Relaxed structures: R-3m MgCN2(11-20) on P-1 CaGe2O5(10-1)

3 cells of MgCN2(11-20) on 2 of CaGe2O5(10-1), with [1-100] along [010]; the film is strained by +3.6% and −4.9% in the plane and +0.1% along its normal. The learned potential PET-MAD placed the film on the substrate, for up to three pairs of terminations. DFT then relaxed up to 6 Å on each side of the interface, with the rest of the substrate held and the rest of the film rigid, and the same atoms of each slab alone.

The interface (36 C, 16 Ca, 32 Ge, 36 Mg, 72 N and 80 O atoms), relaxed in r2SCAN+rVV10:
272
Lattice="5.5257 0 0 -1.1746 14.1361 0 0 0 51.2" pbc="T T F"
O 0.77 5.581 6.649
O 2.945 12.649 6.649
O 2.91 1.127 6.812
O 3.408 5.849 6.766
O -0.44 8.195 6.812
O 0.057 12.918 6.766
Ge 4.946 6.488 7.292
Ge 1.595 13.556 7.292
O 0.04 3.049 7.499
O 2.216 10.117 7.499
Ge 4.091 2.234 7.62
Ge 2.106 5.036 7.645
Ge 0.741 9.302 7.62
Ge 4.282 12.104 7.645
O 2.804 3.445 8.177
O -0.547 10.513 8.177
O 4.721 1.014 8.774
O 1.371 8.082 8.774
O 4.726 6.501 9.061
O 1.376 13.569 9.061
Ca 1.254 1.926 9.312
O 1.682 5.49 9.295
Ca 3.43 8.994 9.312
O 3.857 12.558 9.295
Ge 0.738 6.972 10.068
Ge 2.914 14.04 10.068
Ca 3.514 5.141 10.587
Ca 0.164 12.209 10.587
O 3.091 1.228 10.837
O -0.259 8.296 10.837
O 0.258 0.244 10.907
O 2.434 7.312 10.907
O 1.998 3.438 11.31
O 4.173 10.506 11.31
O 4.681 3.247 11.442
O 1.331 10.315 11.442
O 0.165 5.8 11.51
O 2.341 12.868 11.51
Ge 0.555 4.145 11.992
Ge 2.73 11.213 11.992
Ge 3.237 2.271 12.312
Ge -0.113 9.339 12.312
Ge 0.393 0.397 12.633
Ge 2.569 7.465 12.633
O 1.8 1.302 13.151
O 2.943 5.821 13.165
O 3.975 8.37 13.151
O -0.407 12.889 13.165
O 4.482 1.145 13.292
O 1.131 8.213 13.292
O 0.691 4.282 13.736
O 2.867 11.35 13.736
O 3.288 3.316 13.806
O -0.062 10.384 13.806
Ca -0.365 6.531 14.122
Ca 1.81 13.599 14.122
Ge 2.354 4.644 14.625
Ge 4.53 11.712 14.625
Ca 5.074 2.757 15.128
Ca 1.724 9.825 15.128
O 1.421 5.973 15.444
O 3.597 13.041 15.444
O 4.018 5.007 15.513
O 0.668 12.075 15.513
O 3.578 1.075 15.957
O 0.227 8.143 15.957
O 0.733 0.918 16.099
O 1.766 3.467 16.085
O 2.909 7.986 16.099
O 3.941 10.535 16.085
Ge 2.14 1.823 16.617
Ge 4.316 8.891 16.617
Ge 1.472 7.017 16.937
Ge 3.648 14.085 16.937
Ge 4.154 5.143 17.258
Ge 0.804 12.211 17.258
O 4.529 3.499 17.79
O 0.035 6.048 17.776
O 1.179 10.567 17.79
O 2.211 13.116 17.776
O 2.717 5.891 17.917
O -0.633 12.959 17.917
O 4.873 0.993 18.431
O 2.277 1.96 18.361
O 1.523 8.062 18.431
O 4.452 9.028 18.361
Ca 1.221 4.209 18.747
Ca 3.396 11.277 18.747
Ge 3.93 2.315 19.238
Ge 0.59 9.376 19.253
Ca 1.135 0.431 19.778
Ca 3.299 7.479 19.751
O 0.035 2.746 20.121
O 2.975 3.629 20.081
O 2.256 9.793 20.12
O -0.365 10.687 20.097
O 3.348 1.131 20.644
O 1.747 5.765 20.626
O 0.037 8.164 20.689
O 1.229 12.694 20.705
O 4.023 12.874 20.675
O 4.426 5.649 20.825
Ge 0.325 6.539 21.291
Ge 2.575 13.68 21.264
Ge 2.979 4.617 21.587
Ge -0.2 11.73 21.567
Ge 0.148 2.756 21.864
Ge 2.449 9.878 21.856
O 2.977 8.183 22.122
O 0.557 1.093 22.239
O 1.551 3.636 22.449
O 0.96 10.537 22.516
O 3.788 10.8 22.53
O 4.243 3.47 22.612
O 0.04 12.784 23.023
O 2.709 13.966 23.017
O 2.964 5.657 23.082
O 0.513 6.725 23.056
Ca 2.642 1.897 23.637
Ge 2.322 7.276 23.583
Ca -0.487 8.899 23.609
Ge -1.046 13.961 23.791
O 1.593 8.748 24.295
Ca 4.665 5.14 24.421
Ca 1.935 12.098 24.352
O 1.054 0.904 24.835
O 3.557 7.3 24.91
O 3.827 12.956 25.093
N 3.423 3.315 25.642
Mg 2.384 8.567 26.117
C 3.845 2.285 26.244
N 0.384 5.431 26.428
Mg -0.712 13.961 26.548
C 0.374 6.675 26.608
N 1.761 10.427 26.675
C 1.408 11.593 26.745
N 1.108 12.777 26.653
N 4.233 1.28 26.775
Mg 2.122 4.413 26.778
N 0.368 7.862 26.765
N 3.17 5.6 28.123
Mg 2.159 13.957 28.14
N 1.483 0.926 28.232
C 1.342 2.125 28.249
C 2.988 6.826 28.169
N 2.787 8.021 28.2
N 3.953 12.856 28.209
N 1.209 3.349 28.264
Mg 5.015 4.581 28.312
Mg 0.728 9.328 28.276
C 4.246 11.659 28.266
N 4.556 10.493 28.365
C 4.154 2.171 29.843
N 4.012 3.394 29.788
N 0.385 5.704 29.846
Mg 3.589 9.284 29.822
Mg -0.582 13.893 29.843
N 4.295 0.967 29.894
Mg 2.184 4.509 29.898
C 0.152 6.91 29.868
N -0.088 8.103 29.894
N 1.749 10.384 29.892
C 1.513 11.588 29.878
N 1.277 12.786 29.869
N 1.579 0.949 31.489
C 1.394 2.154 31.487
N 1.21 3.367 31.484
Mg 4.918 4.516 31.504
N 3.107 5.669 31.475
C 2.88 6.875 31.477
N 2.653 8.074 31.479
Mg 0.827 9.249 31.513
N 4.519 10.377 31.533
C 4.29 11.577 31.514
N 4.06 12.779 31.5
Mg 2.233 13.923 31.486
N 4.443 0.965 33.129
C 4.174 2.154 33.128
N 3.901 3.343 33.128
Mg 2.128 4.507 33.127
N 0.368 5.677 33.129
C 0.098 6.866 33.128
N -0.175 8.055 33.128
Mg 3.579 9.219 33.127
N 1.818 10.389 33.129
C 1.549 11.578 33.128
N 1.276 12.767 33.128
Mg -0.497 13.931 33.127
Mg 4.891 4.507 34.75
Mg 0.816 9.219 34.75
Mg 2.266 13.931 34.75
N 1.68 0.965 34.752
C 1.411 2.154 34.751
N 1.138 3.343 34.751
N 3.131 5.677 34.752
C 2.861 6.866 34.751
N 2.588 8.055 34.751
N 4.581 10.389 34.752
C 4.311 11.578 34.751
N 4.038 12.767 34.751
N 4.443 0.965 36.375
C 4.174 2.154 36.374
N 3.901 3.343 36.374
Mg 2.128 4.507 36.373
N 0.368 5.677 36.375
C 0.098 6.866 36.374
N -0.175 8.055 36.374
Mg 3.579 9.219 36.373
N 1.818 10.389 36.375
C 1.549 11.578 36.374
N 1.276 12.767 36.374
Mg -0.497 13.931 36.373
N 1.68 0.965 37.998
C 1.411 2.154 37.997
N 1.138 3.343 37.997
Mg 4.891 4.507 37.995
N 3.131 5.677 37.998
C 2.861 6.866 37.997
N 2.588 8.055 37.997
Mg 0.816 9.219 37.995
N 4.581 10.389 37.998
C 4.311 11.578 37.997
N 4.038 12.767 37.997
Mg 2.266 13.931 37.995
N 4.443 0.965 39.62
C 4.174 2.154 39.62
N 3.901 3.343 39.62
Mg 2.128 4.507 39.618
N 0.368 5.677 39.62
C 0.098 6.866 39.62
N -0.175 8.055 39.62
Mg 3.579 9.219 39.618
N 1.818 10.389 39.62
C 1.549 11.578 39.62
N 1.276 12.767 39.62
Mg -0.497 13.931 39.618
Mg 4.893 4.512 41.201
Mg 0.818 9.224 41.201
Mg 2.268 13.936 41.201
N 1.631 0.952 41.251
C 1.406 2.153 41.251
N 1.181 3.354 41.255
N 3.081 5.664 41.251
C 2.857 6.865 41.251
N 2.631 8.067 41.255
N 4.532 10.376 41.251
C 4.307 11.577 41.251
N 4.081 12.779 41.255
N 4.424 0.967 42.85
N 0.348 5.679 42.85
N 1.799 10.391 42.85
C 4.167 2.158 42.861
N 3.909 3.348 42.856
C 0.092 6.87 42.861
N -0.167 8.06 42.856
C 1.542 11.582 42.861
N 1.284 12.772 42.856
Mg 2.129 4.515 42.987
Mg 3.579 9.227 42.987
Mg -0.496 13.939 42.987
Mg 4.892 4.514 44.289
Mg 0.817 9.226 44.289
Mg 2.267 13.938 44.289
N 1.797 0.997 44.514
C 1.408 2.16 44.549
N 1.017 3.322 44.515
N 3.247 5.709 44.514
C 2.858 6.872 44.549
N 2.467 8.034 44.515
N -0.828 10.421 44.514
C 4.309 11.584 44.549
N 3.917 12.746 44.515

The strained slab of R-3m MgCN2(11-20) alone (36 C, 36 Mg and 72 N atoms), relaxed in r2SCAN+rVV10:
144
Lattice="5.5257 0 0 -1.1746 14.1361 0 0 0 32" pbc="T T F"
N 4.567 0.984 7.042
C 4.175 2.147 7.013
N 3.783 3.31 7.04
N 0.492 5.696 7.042
C 0.099 6.859 7.013
N -0.293 8.022 7.04
N 1.942 10.408 7.042
C 1.55 11.571 7.013
N 1.158 12.734 7.04
Mg 2.137 4.503 7.257
Mg 3.588 9.215 7.256
Mg -0.488 13.927 7.256
Mg 4.9 4.502 8.565
Mg 0.825 9.214 8.565
Mg 2.275 13.926 8.565
N 1.658 0.95 8.699
C 1.412 2.145 8.693
N 1.166 3.341 8.696
N 3.109 5.662 8.699
C 2.863 6.858 8.693
N 2.616 8.053 8.696
N 4.559 10.374 8.699
C 4.313 11.569 8.693
N 4.067 12.765 8.696
N 4.387 0.936 10.297
C 4.176 2.143 10.297
N 3.964 3.35 10.294
Mg 2.138 4.499 10.349
N 0.312 5.648 10.297
C 0.1 6.855 10.297
N -0.111 8.062 10.294
Mg 3.588 9.211 10.349
N 1.762 10.36 10.296
C 1.551 11.567 10.297
N 1.339 12.774 10.294
Mg -0.487 13.923 10.349
N 1.628 0.936 11.945
C 1.413 2.14 11.944
N 1.199 3.345 11.942
Mg 4.901 4.497 11.924
N 3.078 5.648 11.945
C 2.864 6.852 11.944
N 2.649 8.057 11.942
Mg 0.826 9.209 11.924
N 4.529 10.36 11.945
C 4.314 11.564 11.944
N 4.1 12.768 11.942
Mg 2.276 13.921 11.924
N 4.451 0.951 13.572
C 4.181 2.14 13.571
N 3.908 3.329 13.571
Mg 2.136 4.494 13.57
N 0.375 5.663 13.572
C 0.106 6.852 13.571
N -0.167 8.041 13.571
Mg 3.586 9.206 13.57
N 1.826 10.375 13.572
C 1.556 11.564 13.571
N 1.283 12.753 13.571
Mg -0.489 13.918 13.57
N 1.688 0.951 15.195
C 1.419 2.14 15.194
N 1.145 3.329 15.194
Mg 4.899 4.494 15.193
N 3.138 5.663 15.195
C 2.869 6.852 15.194
N 2.596 8.041 15.194
Mg 0.823 9.206 15.193
N 4.589 10.375 15.195
C 4.319 11.564 15.194
N 4.046 12.753 15.194
Mg 2.274 13.918 15.193
N 4.451 0.951 16.818
C 4.181 2.14 16.817
N 3.908 3.329 16.817
Mg 2.136 4.494 16.816
N 0.375 5.663 16.818
C 0.106 6.852 16.817
N -0.167 8.041 16.817
Mg 3.586 9.206 16.816
N 1.826 10.375 16.818
C 1.556 11.564 16.817
N 1.283 12.753 16.817
Mg -0.489 13.918 16.816
N 1.688 0.951 18.44
C 1.419 2.14 18.44
N 1.145 3.329 18.44
Mg 4.899 4.494 18.438
N 3.138 5.663 18.44
C 2.869 6.852 18.44
N 2.596 8.041 18.44
Mg 0.823 9.206 18.438
N 4.589 10.375 18.44
C 4.319 11.564 18.44
N 4.046 12.753 18.44
Mg 2.274 13.918 18.438
N 4.451 0.951 20.063
C 4.181 2.14 20.063
N 3.908 3.329 20.063
Mg 2.136 4.494 20.061
N 0.375 5.663 20.063
C 0.106 6.852 20.063
N -0.167 8.041 20.063
Mg 3.586 9.206 20.061
N 1.826 10.375 20.063
C 1.556 11.564 20.063
N 1.283 12.753 20.063
Mg -0.489 13.918 20.061
Mg 4.901 4.498 21.644
Mg 0.825 9.21 21.644
Mg 2.276 13.922 21.644
N 1.639 0.938 21.694
C 1.414 2.139 21.694
N 1.188 3.341 21.698
N 3.089 5.65 21.694
C 2.864 6.851 21.694
N 2.639 8.053 21.698
N 4.54 10.362 21.694
C 4.314 11.563 21.694
N 4.089 12.765 21.698
N 4.431 0.954 23.293
C 4.175 2.144 23.304
N 3.917 3.334 23.299
N 0.356 5.666 23.293
C 0.099 6.856 23.304
N -0.159 8.046 23.299
N 1.806 10.378 23.293
C 1.55 11.568 23.304
N 1.292 12.758 23.299
Mg 2.137 4.501 23.43
Mg 3.587 9.213 23.43
Mg -0.488 13.925 23.43
Mg 4.9 4.5 24.732
Mg 0.825 9.212 24.732
Mg 2.275 13.924 24.732
N 1.805 0.984 24.957
C 1.416 2.147 24.992
N 1.024 3.308 24.958
N 3.255 5.696 24.957
C 2.866 6.858 24.992
N 2.475 8.02 24.958
N -0.821 10.408 24.957
C 4.316 11.57 24.992
N 3.925 12.732 24.958

The interface (36 C, 16 Ca, 32 Ge, 36 Mg, 72 N and 80 O atoms), relaxed in r2SCAN+rVV10:
272
Lattice="5.5257 0 0 -1.1746 14.1361 0 0 0 51.2" pbc="T T F"
O 0.778 1.974 6.666
O 2.954 9.043 6.666
O 3.217 0.738 6.869
O -0.134 7.806 6.869
Ca -0.159 3.921 7.186
Ca 2.017 10.989 7.186
Ge 2.259 1.95 7.647
Ge 4.435 9.018 7.647
Ca 5.125 0.457 7.885
Ca 1.775 7.525 7.885
O 1.735 3.626 8.265
O 3.91 10.694 8.265
O 4.153 2.581 8.437
O 0.803 9.649 8.437
O 0.393 5.723 8.803
O 2.569 12.791 8.803
O 3.092 5.636 8.906
O -0.258 12.704 8.906
O 1.832 1.094 9.243
O 4.008 8.162 9.243
Ge 4.49 6.472 9.525
Ge 1.14 13.54 9.525
Ge 1.704 4.631 9.806
Ge 3.88 11.699 9.806
Ge 4.352 2.732 10.161
Ge 1.002 9.8 10.161
O 0.278 3.61 10.614
O 2.454 10.678 10.614
O 4.674 1.099 10.724
O 1.323 8.167 10.724
O 2.941 3.534 10.812
O -0.409 10.602 10.812
O 1.728 5.671 11.295
O 4.657 6.535 11.264
O 3.904 12.739 11.295
O 1.307 13.603 11.264
Ca 1.41 1.787 11.634
Ca 3.586 8.855 11.634
Ge 0.769 6.966 12.146
Ge 2.944 14.034 12.146
Ca 3.489 5.08 12.649
Ca 0.138 12.148 12.649
O 0.257 0.261 13.035
O 3.186 1.227 12.965
O 2.432 7.329 13.035
O -0.165 8.295 12.965
O 1.992 3.397 13.479
O 4.167 10.466 13.479
O 4.674 3.24 13.62
O 0.18 5.789 13.606
O 1.323 10.308 13.62
O 2.356 12.857 13.606
Ge 0.555 4.145 14.138
Ge 2.73 11.213 14.138
Ge 3.237 2.271 14.458
Ge -0.113 9.339 14.458
Ge 0.393 0.397 14.779
Ge 2.569 7.465 14.779
O 1.8 1.302 15.297
O 2.943 5.821 15.311
O 3.975 8.37 15.297
O -0.407 12.889 15.311
O 4.482 1.145 15.438
O 1.131 8.213 15.438
O 0.691 4.282 15.882
O 2.867 11.35 15.882
O 3.288 3.316 15.952
O -0.062 10.384 15.952
Ca -0.365 6.531 16.268
Ca 1.81 13.599 16.268
Ge 2.354 4.644 16.771
Ge 4.53 11.712 16.771
Ca 5.074 2.757 17.274
Ca 1.724 9.825 17.274
O 1.421 5.973 17.59
O 3.597 13.041 17.59
O 4.018 5.007 17.66
O 0.668 12.075 17.66
O 3.578 1.075 18.104
O 0.227 8.143 18.104
O 0.733 0.918 18.245
O 1.766 3.467 18.231
O 2.909 7.986 18.245
O 3.941 10.535 18.231
Ge 2.14 1.823 18.763
Ge 4.316 8.891 18.763
Ge 1.472 7.017 19.083
Ge 3.648 14.085 19.083
Ge 4.154 5.15 19.402
Ge 0.772 12.232 19.396
O 1.12 10.558 19.843
O 4.543 3.506 19.931
O 0.041 6.045 19.92
O 2.192 13.112 19.922
O 2.723 5.889 20.079
O -0.658 12.963 20.082
O 2.296 1.946 20.513
O 4.43 8.99 20.49
O 4.915 1.008 20.57
O 1.562 8.082 20.557
Ca 3.35 11.237 20.708
Ca 1.224 4.236 20.872
Ge 0.569 9.376 21.32
Ge 3.969 2.299 21.388
Ca 3.308 7.552 22.015
O -0.42 10.772 22.022
Ca 1.054 0.518 22.051
O 3.049 3.688 22.15
O 2.139 9.993 22.203
O 0.142 2.76 22.295
O 3.366 1.051 22.802
O -0.046 8.266 22.751
O 1.797 5.877 22.902
O 3.817 12.823 22.95
O 4.457 5.975 23.274
O 0.83 12.897 23.26
Ge 3.233 4.656 23.615
Ge -0.467 11.549 23.571
Ge 2.39 13.656 23.62
Ge 0.558 6.897 23.694
Ge 2.117 9.867 23.953
Ge 0.382 2.99 24.053
O 2.257 8.164 24.221
O 0.631 1.378 24.629
O 4.402 3.678 24.557
O 0.661 10.62 24.611
O 3.585 10.714 24.61
O 1.717 4.072 24.668
N 2.642 13.657 25.449
N 0.377 6.803 25.602
C 2.15 12.702 26.126
C 0.06 7.892 26.165
Mg 5.251 0.886 26.256
Mg 1.603 5.253 26.394
Mg 3.647 10.287 26.592
N -0.253 8.898 26.731
N 1.779 11.811 26.816
N 3.967 2.234 26.937
C 3.706 3.418 26.865
N 3.456 4.613 26.858
N 2.542 9.298 28.09
Mg 0.75 10.414 28.104
N 4.455 11.545 28.105
C 4.179 12.741 28.135
C 1 3.31 28.244
N 0.716 4.514 28.167
C 2.595 8.067 28.19
N 3.885 13.93 28.156
N 1.302 2.138 28.332
Mg 4.399 5.599 28.349
N 2.653 6.862 28.295
Mg 3.158 1.114 28.412
Mg 1.74 5.643 29.827
N -0.091 6.796 29.821
C -0.185 8.02 29.813
N -0.275 9.238 29.805
Mg 3.409 10.369 29.804
C 1.345 12.723 29.83
N 1.096 13.926 29.812
Mg 0.409 0.938 29.854
N 1.585 11.528 29.858
N 4.113 2.1 30.017
C 3.844 3.293 29.983
N 3.573 4.482 29.964
N 2.423 9.21 31.442
Mg 3.169 0.911 31.537
N 1.349 2.072 31.524
C 1.107 3.272 31.498
N 0.864 4.472 31.476
Mg 4.577 5.649 31.516
N 2.743 6.784 31.506
C 2.582 7.995 31.476
Mg 0.597 10.351 31.46
N 4.299 11.491 31.467
C 4.066 12.693 31.474
N 3.83 13.894 31.48
Mg 0.405 0.909 33.124
N 4.17 2.079 33.126
C 3.901 3.268 33.125
N 3.628 4.457 33.125
Mg 1.855 5.622 33.124
N 0.095 6.791 33.126
C -0.174 7.981 33.125
N -0.447 9.169 33.125
Mg 3.306 10.334 33.124
N 1.545 11.503 33.126
C 1.276 12.693 33.125
N 1.003 13.882 33.125
Mg 3.168 0.909 34.746
N 1.407 2.079 34.749
C 1.138 3.268 34.748
N 0.865 4.457 34.748
Mg 4.618 5.622 34.746
N 2.858 6.791 34.749
C 2.588 7.981 34.748
N 2.315 9.169 34.748
Mg 0.543 10.334 34.746
N 4.308 11.503 34.749
C 4.039 12.693 34.748
N 3.766 13.882 34.748
Mg 0.405 0.909 36.369
N 4.17 2.079 36.371
C 3.901 3.268 36.371
N 3.628 4.457 36.371
Mg 1.855 5.622 36.369
N 0.095 6.791 36.371
C -0.174 7.981 36.371
N -0.447 9.169 36.371
Mg 3.306 10.334 36.369
N 1.545 11.503 36.371
C 1.276 12.693 36.371
N 1.003 13.882 36.371
Mg 3.168 0.909 37.992
N 1.407 2.079 37.994
C 1.138 3.268 37.994
N 0.865 4.457 37.994
Mg 4.618 5.622 37.992
N 2.858 6.791 37.994
C 2.588 7.981 37.994
N 2.315 9.169 37.994
Mg 0.543 10.334 37.992
N 4.308 11.503 37.994
C 4.039 12.693 37.994
N 3.766 13.882 37.994
Mg 0.405 0.909 39.615
N 4.17 2.079 39.617
C 3.901 3.268 39.617
N 3.628 4.457 39.617
Mg 1.855 5.622 39.615
N 0.095 6.791 39.617
C -0.174 7.981 39.617
N -0.447 9.169 39.617
Mg 3.306 10.334 39.615
N 1.545 11.503 39.617
C 1.276 12.693 39.617
N 1.003 13.882 39.617
Mg 3.17 0.914 41.198
N 1.358 2.066 41.248
C 1.133 3.267 41.248
Mg 4.62 5.626 41.198
N 2.809 6.778 41.248
C 2.584 7.979 41.248
Mg 0.545 10.338 41.198
N 4.259 11.49 41.248
C 4.034 12.692 41.248
N 0.908 4.469 41.252
N 2.358 9.181 41.252
N 3.809 13.893 41.252
N 4.151 2.082 42.847
N 0.075 6.794 42.847
N 1.526 11.506 42.847
C 3.894 3.272 42.858
N 3.636 4.462 42.853
C -0.181 7.984 42.858
N -0.439 9.174 42.853
C 1.269 12.696 42.858
N 1.011 13.886 42.853
Mg 0.406 0.917 42.984
Mg 1.856 5.63 42.984
Mg 3.307 10.342 42.984
Mg 3.169 0.916 44.286
Mg 4.619 5.628 44.286
Mg 0.544 10.34 44.286
N 1.524 2.112 44.511
C 1.135 3.275 44.546
N 0.744 4.436 44.512
N 2.974 6.824 44.511
C 2.586 7.987 44.546
N 2.194 9.148 44.512
N 4.425 11.536 44.511
C 4.036 12.699 44.546
N 3.645 13.86 44.512
